Relaxed structures: Tl3Cl2I

One point defect at a time was put into Tl3Cl2I: I vacancy; Tl vacancy (7-fold site). The perfect cell has 24 atoms. Its lattice was held, and the atoms relaxed.

A neutral I vacancy in Tl3Cl2I (P-6m2), 24-atom cell, spin-polarized, relaxed in PBE (VASP):
{"group": "P-6m2", "cell": {"a": 9.191, "c": 12.405}, "sites": [["Cl", "2i", "2/3", "1/3", 0.3249], ["Cl", "6n", 0.1659, 0.3318, 0.342], ["I", "3j", 0.5005, 0.001, 0], ["Tl", "1d", "1/3", "2/3", 0.5], ["Tl", "2h", "1/3", "2/3", 0.1851], ["Tl", "3k", 0.3381, 0.169, 0.5], ["Tl", "6n", 0.3208, 0.1604, 0.1846]]}

A neutral Tl vacancy (7-fold site) in Tl3Cl2I (P-6m2), 24-atom cell, relaxed in PBE (VASP):
{"group": "P3m1", "cell": {"a": 9.191, "c": 12.405}, "sites": [["Cl", "1b", "1/3", "2/3", 0.3397], ["Cl", "1b", "1/3", "2/3", 0.6679], ["Cl", "3d", 0.33, 0.165, 0.664], ["Cl", "3d", 0.3579, 0.1789, 0.3435], ["I", "1c", "2/3", "1/3", 0.0028], ["I", "3d", 0.1664, 0.3327, 0.9971], ["Tl", "1a", 0, 0, 0.4524], ["Tl", "1a", 0, 0, 0.8141], ["Tl", "3d", 0.0017, 0.5008, 0.1848], ["Tl", "3d", 0.0038, 0.5019, 0.8179], ["Tl", "3d", 0.5027, 0.0054, 0.505]]}
